Relaxed structures from a DFT study of As on B's site at the intrinsic stacking fault on (111) in BN (F-43m)

They can include metastable forms and reference structures, such as a clean host or a free molecule. Learned potentials proposed many of the starting structures, and made any amorphous part.

A guest at one site (AsB131N132), relaxed in r2SCAN:
264
Lattice="7.6573 -4.4209 0 0 8.8419 0 0 0 22.9619" pbc="T T T"
N 6.373 -2.214 1.53
N 2.545 -0.005 1.53
N 5.096 -0.002 1.526
N 7.649 -0.003 1.529
N 1.269 2.205 1.53
N 3.822 2.206 1.53
N 6.375 2.207 1.531
N 2.546 4.414 1.526
N 5.099 4.417 1.531
N 7.65 4.416 1.531
N 1.269 6.626 1.53
N 3.822 6.626 1.529
B 7.649 -2.953 2.049
B 3.821 -0.742 2.046
B 6.369 -0.738 2.043
B 2.544 1.469 2.049
B 5.098 1.471 2.047
B 7.65 1.469 2.049
B 1.268 3.679 2.046
B 3.823 3.679 2.047
B 2.545 5.884 2.043
B 5.098 5.89 2.049
B 1.267 8.1 2.049
B 6.374 3.68 2.051
N 7.645 -2.953 3.608
N 3.818 -0.745 3.603
N 6.361 -0.736 3.597
N 2.544 1.468 3.609
N 5.096 1.471 3.606
N 7.648 1.468 3.611
N 1.264 3.679 3.603
N 3.822 3.678 3.606
N 6.372 3.678 3.614
N 2.544 5.877 3.597
N 5.095 5.889 3.611
N 1.266 8.097 3.608
B 5.091 -1.479 4.126
B 7.629 -1.471 4.108
B 1.266 0.731 4.13
B 3.823 0.732 4.121
B 6.368 0.735 4.126
B 2.546 2.945 4.121
B 5.096 2.942 4.13
B 7.648 2.941 4.133
B 1.265 5.148 4.126
B 3.821 5.147 4.126
B 6.371 5.152 4.133
B 2.541 7.341 4.108
N 7.611 -1.459 5.644
N 2.542 7.32 5.644
N 5.089 -1.48 5.692
N 1.27 0.733 5.697
N 3.827 0.726 5.679
N 6.366 0.739 5.691
N 5.093 2.94 5.697
N 7.647 2.939 5.697
N 2.543 2.951 5.679
N 1.263 5.146 5.692
N 3.824 5.143 5.691
N 6.369 5.152 5.697
B 2.576 -0.07 6.144
B 1.228 2.265 6.144
B 6.359 -2.214 6.21
B 5.099 -0.006 6.214
B 7.632 0.009 6.207
B 3.814 2.201 6.207
B 6.369 2.209 6.222
B 2.545 4.419 6.214
B 5.098 4.41 6.222
B 7.646 4.414 6.217
B 1.263 6.613 6.21
B 3.824 6.605 6.207
N 2.655 -0.268 7.623
N 1.096 2.433 7.622
N 6.349 -2.212 7.786
N 5.111 -0.008 7.787
N 7.619 0.045 7.788
N 3.842 2.218 7.785
N 6.368 2.215 7.794
N 2.549 4.429 7.787
N 5.102 4.407 7.794
N 7.645 4.414 7.772
N 1.259 6.604 7.786
N 3.849 6.575 7.788
B 7.632 -2.937 8.305
B 3.882 -0.814 8.28
B 6.375 -0.732 8.315
B 5.107 1.464 8.326
B 7.638 1.484 8.313
B 3.822 3.69 8.326
B 6.375 3.68 8.311
B 1.236 3.768 8.28
B 2.554 5.886 8.315
B 5.105 5.872 8.313
B 1.273 8.077 8.305
As 2.261 1.305 8.432
N 5.113 -2.943 9.886
N 1.294 -0.748 9.9
N 3.835 -0.729 9.883
N 6.388 -0.73 9.885
N 0 1.494 9.9
N 5.128 1.479 9.899
N 1.286 3.686 9.883
N 3.845 3.701 9.899
N 6.395 3.692 9.886
N 0.008 5.899 9.886
N 2.562 5.896 9.885
N 2.666 1.539 10.19
B 6.388 -3.673 10.419
B 2.564 -1.474 10.419
B 5.115 -1.47 10.412
B 6.4 0.743 10.416
B 0.006 2.957 10.419
B 5.123 2.957 10.422
B 1.285 5.164 10.412
B 3.844 5.17 10.416
B 0.013 7.368 10.419
B 1.283 0.74 10.461
B 3.894 0.745 10.5
B 2.592 2.999 10.5
N 6.39 -3.68 11.997
N 2.566 -1.466 12
N 5.12 -1.471 11.994
N 1.276 0.736 12.032
N 6.398 0.742 11.997
N 0.014 2.955 12
N 5.114 2.952 12.001
N 1.286 5.169 11.994
N 3.842 5.169 11.997
N 0.009 7.373 11.997
N 3.869 0.725 12.051
N 2.562 2.987 12.051
B 5.117 -2.941 12.524
B 1.284 -0.735 12.536
B 3.848 -0.741 12.544
B 6.395 -0.732 12.524
B 0.006 1.479 12.536
B 5.128 1.477 12.545
B 1.282 3.703 12.544
B 3.843 3.702 12.545
B 6.391 3.689 12.525
B 0.012 5.901 12.523
B 2.564 5.904 12.524
B 2.566 1.481 12.555
N 5.115 -2.942 14.099
N 1.286 -0.736 14.106
N 3.839 -0.739 14.111
N 6.389 -0.732 14.1
N 0.006 1.481 14.106
N 2.563 1.479 14.114
N 5.12 1.481 14.111
N 1.28 3.693 14.111
N 3.843 3.693 14.111
N 6.392 3.69 14.1
N 0.01 5.9 14.099
N 2.561 5.898 14.1
B 6.389 -3.679 14.624
B 2.561 -1.473 14.627
B 5.114 -1.471 14.626
B 1.283 0.74 14.628
B 3.84 0.739 14.63
B 6.392 0.741 14.625
B 0.005 2.953 14.627
B 2.561 2.955 14.63
B 5.117 2.954 14.629
B 1.283 5.164 14.626
B 3.838 5.164 14.625
B 0.009 7.372 14.624
N 6.386 -3.681 16.183
N 2.558 -1.472 16.185
N 5.112 -1.471 16.184
N 1.281 0.739 16.184
N 3.836 0.739 16.185
N 6.389 0.739 16.184
N 0.005 2.951 16.185
N 2.559 2.952 16.185
N 5.112 2.951 16.185
N 1.282 5.162 16.184
N 3.835 5.163 16.184
N 0.005 7.371 16.183
B 3.834 -2.208 16.703
B 6.386 -2.208 16.703
B 0.004 0.002 16.702
B 2.558 0.002 16.703
B 5.112 0.002 16.703
B 1.281 2.213 16.703
B 3.835 2.214 16.703
B 6.387 2.213 16.703
B 0.006 4.424 16.703
B 2.558 4.425 16.703
B 5.11 4.424 16.703
B 1.281 6.634 16.703
N 3.832 -2.209 18.261
N 6.384 -2.21 18.261
N 0.002 0.001 18.261
N 2.555 0.001 18.261
N 5.108 0.001 18.261
N 1.279 2.212 18.261
N 3.832 2.212 18.261
N 6.384 2.211 18.261
N 0.003 4.422 18.261
N 2.555 4.423 18.261
N 5.108 4.422 18.261
N 1.279 6.633 18.261
B 5.107 -2.946 18.779
B 1.278 -0.736 18.779
B 3.831 -0.736 18.779
B 6.383 -0.736 18.779
B 0.002 1.474 18.779
B 2.554 1.474 18.779
B 5.107 1.474 18.779
B 1.278 3.685 18.779
B 3.831 3.685 18.779
B 6.383 3.685 18.779
B 0.002 5.895 18.779
B 2.555 5.896 18.779
N 3.828 -0.737 20.338
N 6.381 -0.737 20.338
N -0.001 1.473 20.338
N 2.552 1.473 20.337
N 5.104 1.473 20.338
N 1.276 3.683 20.338
N 3.828 3.683 20.338
N 6.381 3.683 20.338
N 0 5.894 20.338
N 2.552 5.894 20.338
N 5.105 5.894 20.338
N 1.276 8.104 20.338
B 5.104 -1.475 20.856
B 7.656 -1.475 20.856
B 1.275 0.736 20.856
B 3.827 0.736 20.855
B 6.38 0.736 20.856
B 2.551 2.946 20.855
B 5.104 2.946 20.856
B 7.656 2.946 20.856
B 1.275 5.157 20.856
B 3.828 5.157 20.856
B 6.38 5.157 20.856
B 2.551 7.367 20.856
N 5.101 -1.476 22.414
N 7.653 -1.476 22.415
N 1.272 0.734 22.415
N 3.824 0.735 22.414
N 6.377 0.735 22.414
N 2.549 2.944 22.414
N 5.101 2.945 22.415
N 7.654 2.945 22.415
N 1.273 5.155 22.414
N 3.825 5.155 22.414
N 6.377 5.155 22.415
N 2.549 7.366 22.415
B 6.376 -2.213 22.933
B 2.547 -0.003 22.933
B 5.099 -0.002 22.931
B 7.653 -0.002 22.932
B 1.271 2.207 22.933
B 3.824 2.207 22.932
B 6.377 2.208 22.933
B 2.548 4.417 22.931
B 5.101 4.418 22.933
B 7.652 4.418 22.933
B 1.272 6.628 22.933
B 3.825 6.628 22.932

A guest at one site (AsB131N132), relaxed in r2SCAN:
264
Lattice="7.6573 -4.4209 0 0 8.8419 0 0 0 22.9619" pbc="T T T"
N 0.998 2.258 1.373
N 4.104 2.258 1.373
N 3.817 -2.202 1.542
N 6.323 -2.199 1.535
N 2.551 -0.016 1.534
N 5.112 0 1.534
N 7.64 0.03 1.533
N 6.436 2.222 1.535
N 2.551 4.434 1.519
N 7.647 4.421 1.534
N 5.119 4.451 1.533
N 1.285 6.64 1.542
B 7.565 -2.954 2.029
B 5.194 1.467 2.029
B 5.085 -2.935 2.062
B 3.837 -0.735 2.074
B 6.372 -0.733 2.062
B 1.25 3.704 2.053
B 3.852 3.704 2.053
B 6.388 3.688 2.062
B 0.017 5.907 2.062
B 2.551 5.901 2.059
B 1.265 8.107 2.074
As 2.551 1.807 2.189
N 3.835 -0.76 3.647
N 6.377 -0.746 3.632
N 0.003 1.464 3.63
N 5.099 1.464 3.63
N 7.655 1.464 3.635
N 1.256 3.675 3.646
N 3.846 3.675 3.646
N 6.383 3.675 3.632
N 2.551 5.879 3.634
N 5.104 5.885 3.635
N 1.267 8.082 3.647
N 2.551 1.339 3.949
B 5.109 -1.492 4.161
B 7.651 -1.483 4.161
B 1.249 0.674 4.247
B 3.853 0.674 4.247
B 6.38 0.724 4.157
B 2.551 2.941 4.197
B 5.108 2.938 4.161
B 7.65 2.929 4.161
B 1.269 5.147 4.163
B 3.833 5.147 4.163
B 6.379 5.145 4.157
B 2.551 7.347 4.163
N 5.109 -1.49 5.73
N 7.655 -1.489 5.729
N 6.383 0.721 5.727
N 5.105 2.932 5.729
N 7.651 2.931 5.73
N 1.276 5.147 5.728
N 3.826 5.147 5.728
N 6.376 5.142 5.727
N 2.551 7.354 5.73
N 1.243 0.705 5.784
N 3.859 0.705 5.784
N 2.551 2.948 5.761
B 6.38 -2.227 6.249
B 6.379 2.194 6.249
B 0.001 4.408 6.247
B 5.101 4.408 6.247
B 1.273 6.618 6.249
B 3.829 6.618 6.249
B 2.551 -0.022 6.275
B 5.12 -0.022 6.274
B 1.267 2.198 6.267
B 3.835 2.198 6.267
B 2.551 4.414 6.261
B 7.639 4.399 6.274
N 6.381 -2.224 7.813
N 2.551 -0.016 7.825
N 5.114 -0.018 7.827
N 1.272 2.2 7.822
N 3.83 2.2 7.822
N 6.379 2.197 7.813
N 0 4.409 7.812
N 2.551 4.415 7.819
N 5.102 4.409 7.812
N 7.646 4.403 7.827
N 1.274 6.621 7.812
N 3.828 6.621 7.812
B 7.653 -2.96 8.338
B 3.831 -0.751 8.339
B 6.384 -0.751 8.337
B 2.551 1.463 8.338
B 5.107 1.461 8.338
B 7.656 1.462 8.331
B 1.275 3.676 8.335
B 3.827 3.676 8.335
B 6.375 3.67 8.337
B 2.551 5.886 8.334
B 5.104 5.883 8.331
B 1.271 8.091 8.339
N 7.655 -2.956 9.895
N 3.828 -0.746 9.895
N 6.383 -0.747 9.895
N 2.551 1.465 9.895
N 5.104 1.465 9.895
N 7.656 1.465 9.892
N 1.275 3.677 9.894
N 3.827 3.677 9.894
N 6.376 3.674 9.895
N 2.551 5.888 9.893
N 5.103 5.886 9.892
N 1.273 8.096 9.895
B 5.105 -1.482 10.417
B 1.274 0.729 10.417
B 3.828 0.729 10.417
B 6.381 0.729 10.417
B -0.001 2.94 10.418
B 2.551 2.941 10.416
B 5.103 2.94 10.418
B 7.654 2.939 10.417
B 6.378 5.15 10.417
B 1.275 5.151 10.416
B 3.827 5.151 10.416
B 2.551 7.361 10.418
N 5.104 -1.478 11.988
N 7.656 -1.478 11.988
N 1.275 0.733 11.988
N 3.827 0.733 11.988
N 6.38 0.732 11.988
N 2.551 2.944 11.987
N 5.103 2.943 11.988
N 7.655 2.943 11.988
N 1.275 5.154 11.987
N 3.827 5.154 11.987
N 6.379 5.153 11.988
N 2.551 7.364 11.988
B 7.656 -2.951 12.514
B 3.827 -0.74 12.513
B 6.38 -0.74 12.514
B 2.551 1.471 12.513
B 5.103 1.47 12.514
B 7.656 1.47 12.513
B 1.275 3.681 12.514
B 3.827 3.681 12.514
B 6.379 3.681 12.514
B 2.551 5.892 12.513
B 5.103 5.891 12.513
B 1.275 8.102 12.513
N 5.103 -2.947 14.083
N 7.656 -2.947 14.083
N 1.275 -0.737 14.083
N 3.827 -0.737 14.083
N 6.38 -0.737 14.084
N 2.551 1.474 14.083
N 5.103 1.474 14.083
N 7.656 1.474 14.083
N 1.275 3.685 14.084
N 3.827 3.685 14.084
N 6.38 3.684 14.084
N 2.551 5.895 14.084
B 6.38 -3.683 14.605
B 2.551 -1.473 14.605
B 5.103 -1.473 14.605
B 7.656 -1.472 14.605
B 1.275 0.738 14.604
B 3.827 0.738 14.604
B 6.38 0.738 14.605
B 2.551 2.949 14.605
B 5.103 2.948 14.605
B 7.656 2.948 14.605
B 1.275 5.159 14.605
B 3.827 5.159 14.605
N 6.38 -3.68 16.162
N 2.551 -1.47 16.163
N 5.103 -1.47 16.162
N 7.656 -1.469 16.163
N 1.275 0.742 16.161
N 3.827 0.742 16.161
N 6.379 0.741 16.162
N 2.551 2.952 16.163
N 5.104 2.952 16.163
N 7.656 2.951 16.162
N 1.275 5.162 16.163
N 3.827 5.162 16.163
B 3.827 -2.206 16.681
B 6.379 -2.205 16.68
B 0 0.006 16.679
B 2.551 0.005 16.68
B 5.102 0.006 16.679
B 7.656 0.005 16.681
B 1.275 2.216 16.681
B 3.827 2.216 16.681
B 6.38 2.215 16.68
B 2.551 4.427 16.681
B 5.104 4.426 16.681
B 1.275 6.636 16.681
N 3.827 -2.203 18.241
N 6.378 -2.202 18.239
N 0.001 0.009 18.236
N 2.551 0.008 18.239
N 5.101 0.009 18.236
N 7.655 0.009 18.24
N 1.275 2.219 18.24
N 3.827 2.219 18.24
N 6.381 2.219 18.239
N 2.551 4.43 18.241
N 5.104 4.43 18.24
N 1.275 6.639 18.241
B 5.103 -2.939 18.759
B 7.656 -2.938 18.756
B 1.276 -0.729 18.757
B 3.826 -0.729 18.757
B 6.374 -0.726 18.753
B 2.551 1.483 18.758
B 5.104 1.483 18.756
B 7.656 1.482 18.759
B 1.275 3.694 18.759
B 3.827 3.694 18.759
B 6.385 3.695 18.753
B 2.551 5.903 18.761
N 5.103 -2.936 20.321
N 7.654 -2.934 20.313
N 1.277 -0.728 20.316
N 3.825 -0.728 20.316
N 6.369 -0.72 20.307
N 2.551 1.484 20.319
N 5.105 1.487 20.313
N 7.656 1.485 20.321
N 1.273 3.698 20.318
N 3.829 3.698 20.318
N 6.39 3.701 20.307
N 2.551 5.906 20.324
B 6.383 -3.67 20.836
B 2.551 -1.463 20.841
B 5.098 -1.462 20.836
B 7.639 -1.45 20.818
B 1.273 0.744 20.831
B 3.829 0.744 20.831
B 6.377 0.751 20.836
B 2.551 2.959 20.839
B 5.12 2.971 20.818
B 1.274 5.169 20.843
B 3.828 5.169 20.843
B 0.004 7.38 20.836
N 6.382 -3.666 22.402
N 2.551 -1.459 22.408
N 5.094 -1.461 22.401
N 7.621 -1.441 22.355
N 1.267 0.744 22.389
N 3.835 0.744 22.389
N 6.377 0.755 22.402
N 2.551 2.955 22.406
N 5.139 2.98 22.355
N 1.273 5.171 22.407
N 3.829 5.171 22.407
N 0.008 7.38 22.401
B 7.654 -4.413 22.924
B 3.822 -2.199 22.932
B 6.36 -2.193 22.917
B 2.551 0.018 22.918
B 5.105 0.008 22.924
B 7.647 0.021 22.92
B 1.205 2.226 22.855
B 3.897 2.226 22.855
B 6.4 2.228 22.917
B 2.551 4.434 22.926
B 5.112 4.442 22.92
B 1.28 6.643 22.932

A guest at one site (AsB131N132), relaxed in r2SCAN:
264
Lattice="7.6573 -4.4209 0 0 8.8419 0 0 0 22.9619" pbc="T T T"
N 2.455 -0.265 1.374
N 4.008 2.425 1.374
N 6.393 -2.208 1.543
N 5.116 -0.008 1.521
N 1.262 2.217 1.536
N 6.414 2.208 1.535
N 0.002 4.407 1.543
N 2.557 4.428 1.535
N 7.652 4.412 1.535
N 5.143 4.463 1.537
N 1.258 6.575 1.537
N 3.846 6.602 1.535
B 3.868 3.765 2.03
B 1.225 8.028 2.03
B 7.654 -2.958 2.075
B 5.124 -2.939 2.063
B 3.833 -0.77 2.054
B 6.387 -0.741 2.061
B 5.134 1.484 2.054
B 1.282 3.69 2.075
B 6.388 3.688 2.064
B 0.002 5.871 2.063
B 2.551 5.885 2.064
As 2.841 1.306 2.191
N 7.633 -2.943 3.648
N 3.811 -0.75 3.648
N 1.269 -0.729 3.632
N 6.367 -0.73 3.635
N 5.106 1.493 3.648
N 7.649 1.478 3.636
N 1.259 3.701 3.648
N 3.818 3.684 3.632
N 6.374 3.69 3.634
N 2.543 5.895 3.634
N 5.096 5.897 3.636
N 2.436 1.54 3.95
B 5.092 -1.475 4.165
B 7.639 -1.464 4.165
B 1.209 0.745 4.248
B 3.823 0.739 4.199
B 6.374 0.746 4.165
B 2.51 3 4.248
B 5.099 2.955 4.163
B 7.646 2.952 4.158
B 1.263 5.171 4.162
B 3.818 5.163 4.158
B 6.362 5.161 4.162
B 2.542 7.367 4.163
N 5.096 -1.469 5.73
N 7.645 -1.468 5.731
N 6.371 0.74 5.73
N 5.092 2.955 5.73
N 7.642 2.951 5.728
N 1.264 5.169 5.732
N 3.817 5.167 5.728
N 6.364 5.16 5.732
N 2.538 7.373 5.73
N 1.233 0.724 5.786
N 3.829 0.735 5.762
N 2.541 2.99 5.786
B 3.818 -2.203 6.248
B 6.368 2.214 6.248
B 6.368 -2.207 6.251
B 2.537 -0.002 6.269
B 5.098 0.002 6.262
B 7.646 0.007 6.251
B 1.257 2.22 6.277
B 3.821 2.222 6.269
B 2.542 4.445 6.276
B 5.09 4.427 6.25
B 7.63 4.416 6.276
B 1.262 6.639 6.25
N 3.819 -2.204 7.813
N 6.371 -2.207 7.814
N 2.542 0.002 7.823
N 5.1 0.002 7.82
N 7.648 0.005 7.814
N 1.262 2.217 7.827
N 3.82 2.217 7.823
N 6.37 2.214 7.813
N 2.542 4.437 7.828
N 5.092 4.426 7.814
N 7.637 4.42 7.828
N 1.265 6.638 7.814
B 7.643 -2.945 8.34
B 3.821 -0.734 8.337
B 6.374 -0.734 8.335
B 2.543 1.478 8.339
B 5.097 1.477 8.337
B 7.647 1.478 8.332
B 1.266 3.693 8.34
B 3.819 3.692 8.339
B 6.367 3.686 8.339
B 2.543 5.904 8.339
B 5.095 5.899 8.332
B 1.263 8.107 8.339
N 7.648 -2.945 9.897
N 3.822 -0.734 9.895
N 6.375 -0.735 9.894
N 2.545 1.477 9.896
N 5.098 1.476 9.895
N 7.65 1.477 9.893
N 1.268 3.689 9.897
N 3.821 3.688 9.897
N 6.371 3.685 9.897
N 2.545 5.901 9.897
N 5.097 5.898 9.893
N 1.268 8.107 9.897
B 2.546 -1.47 10.419
B 5.099 -1.472 10.417
B 7.651 -1.471 10.419
B 1.269 0.739 10.419
B 3.823 0.739 10.418
B 6.375 0.739 10.417
B 5.098 2.949 10.419
B 7.649 2.949 10.418
B 2.546 2.951 10.419
B 1.27 5.162 10.418
B 3.822 5.162 10.418
B 6.373 5.159 10.418
N 2.549 -1.472 11.99
N 5.101 -1.473 11.989
N 7.654 -1.473 11.989
N 1.272 0.738 11.989
N 3.825 0.737 11.989
N 6.378 0.737 11.989
N 2.549 2.948 11.989
N 5.101 2.948 11.99
N 7.653 2.948 11.989
N 1.272 5.159 11.989
N 3.825 5.159 11.989
N 6.377 5.158 11.989
B 7.654 -2.947 12.515
B 3.826 -0.736 12.515
B 6.378 -0.737 12.515
B 2.55 1.474 12.515
B 5.102 1.474 12.515
B 7.654 1.474 12.515
B 1.273 3.685 12.515
B 3.826 3.685 12.515
B 6.378 3.684 12.515
B 2.549 5.895 12.515
B 5.102 5.895 12.515
B 1.273 8.105 12.515
N 3.829 -0.738 14.085
N 6.381 -0.738 14.085
N 0 1.472 14.085
N 2.553 1.472 14.084
N 5.105 1.472 14.085
N 1.276 3.683 14.085
N 3.829 3.683 14.085
N 6.381 3.683 14.085
N 0 5.893 14.085
N 2.552 5.893 14.085
N 5.105 5.893 14.085
N 1.276 8.104 14.085
B 5.106 -1.475 14.606
B 1.277 0.735 14.606
B 3.83 0.735 14.606
B 6.382 0.735 14.606
B 0.001 2.945 14.606
B 2.553 2.945 14.606
B 5.106 2.945 14.606
B 1.277 5.156 14.606
B 3.829 5.156 14.606
B 6.382 5.156 14.606
B 0.001 7.366 14.606
B 2.553 7.366 14.606
N 6.385 -3.687 16.163
N 5.108 -1.477 16.164
N 1.28 0.734 16.163
N 3.833 0.733 16.164
N 6.385 0.733 16.164
N 0.003 2.944 16.164
N 2.556 2.943 16.163
N 5.108 2.944 16.164
N 1.279 5.154 16.163
N 3.832 5.154 16.163
N 0.004 7.365 16.163
N 2.556 7.365 16.164
B 6.385 -2.214 16.683
B 0.005 -0.003 16.68
B 2.557 -0.004 16.682
B 5.11 -0.004 16.683
B 1.281 2.206 16.682
B 3.833 2.206 16.682
B 6.386 2.207 16.682
B 0.004 4.417 16.683
B 2.556 4.416 16.68
B 5.109 4.418 16.682
B 1.28 6.627 16.682
B 3.833 6.627 16.682
N 6.387 -2.215 18.242
N 0.009 -0.003 18.237
N 2.56 -0.006 18.241
N 5.112 -0.006 18.242
N 1.283 2.205 18.241
N 3.836 2.205 18.241
N 6.389 2.206 18.241
N 0.006 4.416 18.242
N 2.559 4.413 18.237
N 5.113 4.417 18.24
N 1.283 6.625 18.24
N 3.835 6.625 18.241
B 3.837 -0.743 18.76
B 6.388 -0.742 18.763
B 0.007 1.47 18.758
B 2.56 1.468 18.76
B 5.113 1.467 18.76
B 1.282 3.678 18.758
B 3.837 3.678 18.757
B 6.393 3.682 18.755
B 0.007 5.889 18.761
B 2.559 5.883 18.755
B 5.112 5.889 18.761
B 1.284 8.099 18.757
N 3.839 -0.746 20.319
N 6.39 -0.744 20.325
N 0.009 1.47 20.318
N 2.561 1.467 20.32
N 5.117 1.467 20.319
N 1.283 3.676 20.318
N 3.841 3.678 20.314
N 6.401 3.684 20.309
N 0.009 5.887 20.322
N 2.561 5.876 20.309
N 5.115 5.888 20.322
N 1.287 8.096 20.314
B 6.394 -3.687 20.838
B 5.114 -1.481 20.844
B 1.282 0.731 20.832
B 3.839 0.729 20.84
B 6.391 0.73 20.844
B 0.009 2.941 20.842
B 2.559 2.943 20.832
B 5.133 2.949 20.819
B 1.284 5.146 20.838
B 3.839 5.147 20.837
B 2.564 7.341 20.819
B 0.014 7.362 20.837
N 6.396 -3.683 22.403
N 5.116 -1.483 22.408
N 1.278 0.725 22.391
N 3.835 0.732 22.407
N 6.393 0.73 22.408
N 0.012 2.939 22.409
N 2.562 2.949 22.391
N 5.151 2.96 22.357
N 1.282 5.142 22.403
N 3.842 5.145 22.403
N 2.563 7.32 22.357
N 0.017 7.36 22.403
B 6.394 -2.214 22.934
B 2.53 -0.069 22.856
B 5.116 -0.008 22.928
B 1.292 2.2 22.919
B 6.404 2.206 22.921
B 3.876 2.262 22.856
B 0.008 4.409 22.934
B 2.56 4.417 22.926
B 5.13 4.428 22.919
B 1.281 6.604 22.919
B 3.842 6.612 22.921
B 0.006 8.835 22.926
